Relaxed crystal structures

SrOs2Al2B (P4/mmm), relaxed in r2SCAN:
{"group": "P4/mmm", "cell": {"a": 4.229, "c": 5.733}, "sites": [["Sr", "1a", 0, 0, 0], ["Os", "2e", 0, 0.5, 0.5], ["Al", "2h", 0.5, 0.5, 0.2484], ["B", "1b", 0, 0, 0.5]]}

SrOs2B2 (Fddd), relaxed in r2SCAN:
{"group": "Fddd", "origin": 1, "cell": {"a": 6.453, "b": 9.369, "c": 10.198}, "sites": [["Sr", "8a", 0, 0, 0], ["Os", "16g", 0, 0, 0.3665], ["B", "16f", 0, 0.3213, 0]]}

OsB2 (P63/mmc), relaxed in r2SCAN:
{"group": "P6_3/mmc", "cell": {"a": 2.929, "c": 7.293}, "sites": [["Os", "2c", "1/3", "2/3", 0.25], ["B", "4f", "1/3", "2/3", 0.5531]]}

Os2B3 (P63/mmc), relaxed in r2SCAN:
{"group": "P6_3/mmc", "cell": {"a": 2.928, "c": 12.87}, "sites": [["Os", "4f", "1/3", "2/3", 0.1399], ["B", "4f", "1/3", "2/3", 0.969], ["B", "2d", "2/3", "1/3", 0.25]]}

Sr2Os3B5 (C2), relaxed in r2SCAN:
{"group": "C2", "cell": {"a": 6.159, "b": 9.96, "c": 5.417, "beta": 121.04}, "sites": [["Sr", "2a", 0, 0, 0], ["Sr", "2b", 0, 0.764, 0.5], ["Os", "2a", 0, 0.634, 0], ["Os", "2b", 0, 0.3967, 0.5], ["Os", "2b", 0, 0.1304, 0.5], ["B", "2a", 0, 0.3812, 0], ["B", "4c", 0.1942, 0.5023, 0.344], ["B", "4c", 0.1726, 0.2667, 0.8652]]}

SrOsB (P4/mmm), relaxed in r2SCAN:
{"group": "P4/mmm", "cell": {"a": 3.968, "c": 3.99}, "sites": [["Os", "1a", 0, 0, 0], ["B", "1b", 0, 0, 0.5], ["Sr", "1d", 0.5, 0.5, 0.5]]}

OsAl2 (I4/mmm), relaxed in r2SCAN:
{"group": "I4/mmm", "cell": {"a": 3.157, "c": 8.309}, "sites": [["Os", "2a", 0, 0, 0], ["Al", "4e", 0, 0, 0.3387]]}

OsB2 (R-3m), relaxed in r2SCAN:
{"group": "R-3m", "cell": {"a": 2.9, "c": 11.127}, "sites": [["Os", "3a", 0, 0, 0], ["B", "6c", 0, 0, 0.1965]]}

OsB3 (P-6m2), relaxed in r2SCAN:
{"group": "P-6m2", "cell": {"a": 2.892, "c": 4.593}, "sites": [["Os", "1a", 0, 0, 0], ["B", "1b", 0, 0, 0.5], ["B", "2h", "1/3", "2/3", 0.3244]]}

SrOs2B2 (I4/mmm), relaxed in r2SCAN:
{"group": "I4/mmm", "cell": {"a": 4.026, "c": 10.538}, "sites": [["Sr", "2a", 0, 0, 0], ["Os", "4d", 0, 0.5, 0.25], ["B", "4e", 0, 0, 0.3074]]}

SrOsB (P4/nmm), relaxed in r2SCAN:
{"group": "P4/nmm", "origin": 1, "cell": {"a": 4.056, "c": 8.797}, "sites": [["Os", "2a", 0, 0, 0], ["Sr", "2c", 0, 0.5, 0.285], ["B", "2c", 0, 0.5, 0.9327]]}

OsB (I4/mmm), relaxed in r2SCAN:
{"group": "I4/mmm", "cell": {"a": 4.076, "c": 5.825}, "sites": [["Os", "4d", 0, 0.5, 0.25], ["B", "4e", 0, 0, 0.3317]]}

OsB2 (Pmmn), relaxed in r2SCAN:
{"group": "Pmmn", "origin": 2, "cell": {"a": 4.685, "b": 2.875, "c": 4.075}, "sites": [["Os", "2a", 0.25, 0.25, 0.1563], ["B", "4f", 0.0559, 0.25, 0.6388]]}
